Relaxed crystal structures

Au2SbI (P4/mmm), relaxed in r2SCAN+rVV10:
{"group": "P4/mmm", "cell": {"a": 3.884, "c": 15.185}, "sites": [["Au", "2e", 0, 0.5, 0.5], ["Au", "2g", 0, 0, 0.3557], ["Sb", "2h", 0.5, 0.5, 0.299], ["I", "2h", 0.5, 0.5, 0.1193]]}

Au2SbI (P-3m1), relaxed in r2SCAN+rVV10:
{"group": "P-3m1", "cell": {"a": 5.573, "c": 9.288}, "sites": [["Au", "1a", 0, 0, 0], ["Au", "3e", 0.5, 0, 0], ["Sb", "2d", "1/3", "2/3", 0.2445], ["I", "2d", "1/3", "2/3", 0.6485]]}

Au2SbI (C2/m), relaxed in r2SCAN+rVV10:
{"group": "C2/m", "cell": {"a": 7.744, "b": 5.419, "c": 11.352, "beta": 95.83}, "sites": [["Au", "4i", 0.0201, 0, 0.2012], ["Au", "4i", 0.4604, 0, 0.7988], ["Sb", "4i", 0.2581, 0, 0.0552], ["I", "4i", 0.1943, 0, 0.6257]]}

Au2SbI (I41/amd), relaxed in r2SCAN+rVV10:
{"group": "I4_1/amd", "origin": 2, "cell": {"a": 19.043, "c": 5.145}, "sites": [["Au", "32i", 0.081, 0.9362, 0.6538], ["Sb", "16f", 0.1544, 0, 0], ["I", "16h", 0, 0.8676, 0.3143]]}

Au2SbI (P3), relaxed in r2SCAN+rVV10:
{"group": "P3", "cell": {"a": 7.498, "c": 41.971}, "sites": [["Au", "1a", 0, 0, 0], ["Au", "3d", 0.1439, 0.4309, 0.0007], ["Au", "3d", 0.8561, 0.5694, 0.0004], ["Au", "1b", "1/3", "2/3", 0.0616], ["Au", "3d", 0.4766, 0.0939, 0.0589], ["Au", "3d", 0.1919, 0.2398, 0.0573], ["Au", "1c", "2/3", "1/3", 0.1178], ["Au", "3d", 0.8068, 0.7589, 0.1147], ["Au", "3d", 0.5226, 0.9047, 0.12], ["Au", "1c", "2/3", "1/3", 0.9408], ["Au", "3d", 0.8094, 0.7612, 0.943], ["Au", "3d", 0.524, 0.9057, 0.9424], ["Au", "1b", "1/3", "2/3", 0.8845], ["Au", "3d", 0.4784, 0.0957, 0.8825], ["Au", "3d", 0.1873, 0.2371, 0.8838], ["Au", "1a", 0, 0, 0.1681], ["Sb", "3d", 0.6351, -0.0016, 0.1838], ["Sb", "3d", 0.3, -0.0034, 0.2209], ["Sb", "3d", 0.3332, -0.0005, 0.8205], ["Sb", "3d", 0.6683, 0.0025, 0.7837], ["I", "3d", 0.9963, 0.6582, 0.2968], ["I", "3d", 0.6786, 0.6739, 0.3809], ["Sb", "1c", "2/3", "1/3", 0.3373], ["Sb", "1a", 0, 0, 0.34], ["I", "3d", 0.6573, -0.0047, 0.4601], ["I", "3d", 0.342, 0.0049, 0.5441], ["Sb", "1b", "1/3", "2/3", 0.5011], ["Sb", "1c", "2/3", "1/3", 0.5032], ["I", "3d", 0.3233, 0.3304, 0.6234], ["I", "3d", 0.0032, 0.336, 0.7075], ["Sb", "1a", 0, 0, 0.6651], ["Sb", "1b", "1/3", "2/3", 0.6663]]}

Au2SbI (P-3), relaxed in r2SCAN+rVV10:
{"group": "P-3", "cell": {"a": 7.712, "c": 40.031}, "sites": [["Sb", "2d", "1/3", "2/3", 0.0268], ["Au", "6g", 0.4739, 0.0948, 0.0331], ["Au", "6g", 0.1964, 0.2361, 0.03], ["Sb", "2c", 0, 0, 0.091], ["Au", "6g", 0.1438, 0.4345, 0.0924], ["Au", "6g", 0.861, 0.5737, 0.0936], ["Sb", "2d", "2/3", "1/3", 0.1514], ["Au", "6g", 0.817, 0.7673, 0.156], ["Au", "6g", 0.5328, 0.9052, 0.154], ["Sb", "6g", 0.1325, 0.4282, 0.2109], ["I", "6g", 0.9715, 0.6546, 0.2877], ["I", "6g", 0.6812, 0.6799, 0.3751], ["Sb", "2d", "2/3", "1/3", 0.3303], ["Sb", "2c", 0, 0, 0.3345], ["I", "6g", 0.6483, -0.0096, 0.4568], ["Sb", "2d", "1/3", "2/3", 0.498]]}

Au6Sb (R-3), no spin, relaxed in r2SCAN+rVV10:
{"group": "R-3", "cell": {"a": 7.852, "c": 7.172}, "sites": [["Sb", "3a", 0, 0, 0], ["Au", "18f", 0.1418, 0.4291, 0.0042]]}

Au2SbI (P-3), relaxed in r2SCAN+rVV10:
{"group": "P-3", "cell": {"a": 7.51, "c": 41.347}, "sites": [["Au", "2d", "1/3", "2/3", 0.029], ["Au", "6g", 0.4745, 0.0946, 0.0289], ["Au", "6g", 0.1901, 0.2339, 0.0305], ["Au", "2c", 0, 0, 0.1006], ["Au", "6g", 0.1457, 0.4295, 0.0877], ["Au", "6g", 0.8595, 0.5719, 0.0885], ["Au", "2d", "2/3", "1/3", 0.1462], ["Sb", "6g", 0.0268, 0.3112, 0.1502], ["Au", "6g", 0.3451, 0.3333, 0.1871], ["Sb", "2c", 0, 0, 0.2138], ["Sb", "2d", "1/3", "2/3", 0.2109], ["Sb", "2d", "2/3", "1/3", 0.2182], ["I", "6g", 0.3218, 0.3359, 0.2912], ["I", "6g", 0.0028, 0.3304, 0.3769], ["Sb", "2d", "1/3", "2/3", 0.3341], ["Sb", "2c", 0, 0, 0.3353], ["I", "6g", 0.6623, 0.0046, 0.4575], ["Sb", "2d", "1/3", "2/3", 0.5011]]}

SbI (C2/m), no spin, relaxed in r2SCAN+rVV10:
{"group": "C2/m", "cell": {"a": 14.801, "b": 4.219, "c": 10.283, "beta": 107.57}, "sites": [["Sb", "4i", 0.1835, 0, 0.9994], ["Sb", "4i", 0.2142, 0, 0.2926], ["I", "4i", 0.5592, 0, 0.2248], ["I", "4i", 0.8701, 0, 0.375]]}

Au2SbI (C2/m), relaxed in r2SCAN+rVV10:
{"group": "C2/m", "cell": {"a": 14.623, "b": 4.172, "c": 72.865, "beta": 90.42}, "sites": [["Au", "4i", 0.0965, 0, 0.0038], ["Au", "4i", 0.2889, 0, 0.0115], ["Au", "4i", 0.4812, 0, 0.0194], ["Au", "4i", 0.6737, 0, 0.0273], ["Au", "4i", 0.8662, 0, 0.035], ["Au", "4i", 0.0588, 0, 0.0426], ["Au", "4i", 0.2513, 0, 0.0503], ["Au", "4i", 0.4436, 0, 0.0582], ["Au", "4i", 0.6358, 0, 0.0662], ["Au", "4i", 0.8288, 0, 0.0739], ["Au", "4i", 0.0215, 0, 0.0815], ["Au", "4i", 0.2133, 0, 0.089], ["Au", "4i", 0.4077, 0, 0.0969], ["Au", "4i", 0.5977, 0, 0.1053], ["Au", "4i", 0.79, 0, 0.1123], ["Au", "4i", -0.0179, 0, 0.1211], ["Au", "4i", 0.1762, 0, 0.1283], ["Au", "4i", 0.3673, 0, 0.1352], ["Au", "4i", 0.5546, 0, 0.1444], ["Au", "4i", 0.7662, 0, 0.1515], ["Sb", "4i", 1.074, 0, 0.1669], ["Sb", "4i", 0.2684, 0, 0.1757], ["I", "4i", 0.9638, 0, 0.1976], ["I", "4i", 0.2362, 0, 0.2145], ["Sb", "4i", 0.4847, 0, 0.2968], ["Sb", "4i", 0.4539, 0, 0.3362], ["Sb", "4i", 0.1193, 0, 0.2972], ["Sb", "4i", 0.1508, 0, 0.2575], ["I", "4i", 0.8105, 0, 0.3272], ["I", "4i", 0.095, 0, 0.3478], ["I", "4i", 0.7939, 0, 0.2672], ["I", "4i", 0.5121, 0, 0.2457], ["Sb", "4i", 0.2831, 0, 0.4322], ["Sb", "4i", 0.2534, 0, 0.4717], ["Sb", "4i", 0.9181, 0, 0.4324], ["Sb", "4i", 0.9477, 0, 0.3929], ["I", "4i", 0.6101, 0, 0.4625], ["I", "4i", 0.8945, 0, 0.4831], ["I", "4i", 0.591, 0, 0.4022], ["I", "4i", 0.3067, 0, 0.3815]]}

Au2SbI (P4/nmm), no spin, relaxed in r2SCAN+rVV10:
{"group": "P4/nmm", "origin": 2, "cell": {"a": 5.766, "c": 7.438}, "sites": [["Au", "4d", 0, 0, 0], ["Sb", "2c", 0.25, 0.25, 0.231], ["I", "2c", 0.25, 0.25, 0.6103]]}

SbI (P21/m), no spin, relaxed in r2SCAN+rVV10:
{"group": "P2_1/m", "cell": {"a": 4.542, "b": 4.347, "c": 8.137, "beta": 90.39}, "sites": [["Sb", "2e", 0.2134, 0.25, -0.0049], ["I", "2e", 0.2674, 0.25, 0.3326]]}

Au2SbI (P21/m), relaxed in r2SCAN+rVV10:
{"group": "P2_1/m", "cell": {"a": 8.09, "b": 4.169, "c": 67.61, "beta": 86.87}, "sites": [["Au", "2e", -0.0069, 0.25, 0.0152], ["Au", "2e", 0.2434, 0.75, 0.0151], ["Au", "2e", 0.4931, 0.25, 0.0152], ["Au", "2e", 0.7432, 0.75, 0.0151], ["Au", "2e", -0.0204, 0.75, 0.0455], ["Au", "2e", 0.2291, 0.25, 0.0455], ["Au", "2e", 0.4797, 0.75, 0.0454], ["Au", "2e", 0.7299, 0.25, 0.0455], ["Au", "2e", -0.0342, 0.25, 0.0759], ["Au", "2e", 0.2166, 0.75, 0.0757], ["Au", "2e", 0.4659, 0.25, 0.0758], ["Au", "2e", 0.7156, 0.75, 0.0757], ["Au", "2e", -0.0472, 0.75, 0.1059], ["Au", "2e", 0.2037, 0.25, 0.106], ["Au", "2e", 0.4521, 0.75, 0.1062], ["Au", "2e", 0.7009, 0.25, 0.106], ["Au", "2e", -0.0624, 0.25, 0.1378], ["Au", "2e", 0.1895, 0.75, 0.136], ["Au", "2e", 0.4378, 0.25, 0.1386], ["Au", "2e", 0.6884, 0.75, 0.1359], ["Sb", "2e", -0.0739, 0.75, 0.1645], ["Sb", "2e", 0.4244, 0.75, 0.1656], ["I", "2e", 0.6527, 0.75, 0.2], ["I", "2e", 0.1698, 0.75, 0.2], ["Sb", "2e", -0.0682, 0.25, 0.2955], ["Sb", "2e", -0.0198, 0.25, 0.3377], ["Sb", "2e", 0.6873, 0.75, 0.296], ["Sb", "2e", 0.6547, 0.75, 0.2533], ["I", "2e", 0.7209, 0.75, 0.35], ["I", "2e", 0.2385, 0.75, 0.3248], ["I", "2e", 0.3875, 0.25, 0.2621], ["I", "2e", -0.084, 0.25, 0.2417], ["Sb", "2e", 0.3921, 0.25, 0.4314], ["Sb", "2e", 0.4409, 0.25, 0.4736], ["Sb", "2e", 0.1476, 0.75, 0.4324], ["Sb", "2e", 0.0987, 0.75, 0.3902], ["I", "2e", 0.6997, 0.75, 0.4611], ["I", "2e", 0.1817, 0.75, 0.4862], ["I", "2e", 0.8399, 0.25, 0.4028], ["I", "2e", 0.3579, 0.25, 0.3777]]}

Au2SbI (P-1), relaxed in r2SCAN+rVV10:
{"group": "P-1", "cell": {"a": 4.155, "b": 5.846, "c": 53.046, "alpha": 90.9, "beta": 90.28, "gamma": 90.21}, "sites": [["Au", "2i", 0.1978, 0.2818, 0.2226], ["Au", "2i", 0.2404, 0.114, 0.377], ["Au", "2i", 0.2399, 0.6048, 0.3773], ["Au", "2i", 0.2458, 0.1168, 0.4327], ["Au", "2i", 0.2457, 0.6135, 0.4326], ["Au", "2i", 0.2491, 0.1226, 0.4866], ["Au", "2i", 0.249, 0.6233, 0.4866], ["Au", "2i", 0.2529, 0.1313, 0.5406], ["Au", "2i", 0.2526, 0.6306, 0.5405], ["Au", "2i", 0.2552, 0.1386, 0.5943], ["Au", "2i", 0.2565, 0.6397, 0.5949], ["Au", "2i", 0.2685, 0.6348, 0.6518], ["Sb", "2i", 0.2067, 0.7676, 0.061], ["Sb", "2i", 0.2249, 0.3486, 0.3155], ["Sb", "2i", 0.2537, 0.2242, 0.8205], ["Sb", "2i", 0.2421, 0.7802, 0.2173], ["Sb", "2i", 0.2635, 0.1387, 0.6476], ["Sb", "2i", 0.3539, 0.7228, 0.8131], ["I", "2i", 0.2443, 0.8003, 0.296], ["I", "2i", 0.2423, 0.27, 0.1427], ["I", "2i", 0.2484, 0.7185, 0.7389], ["I", "2i", 0.2507, 0.2365, 0.8974], ["I", "2i", 0.2563, 0.2476, 0.9805], ["I", "2i", 0.2804, 0.2509, 0.0612]]}

Au2SbI (C2/m), relaxed in r2SCAN:
{"group": "C2/m", "cell": {"a": 7.871, "b": 5.451, "c": 11.69, "beta": 96.15}, "sites": [["Au", "4i", 0.0235, 0, 0.1957], ["Au", "4i", 0.4612, 0, 0.8045], ["Sb", "4i", 0.2586, 0, 0.0541], ["I", "4i", 0.1925, 0, 0.6385]]}
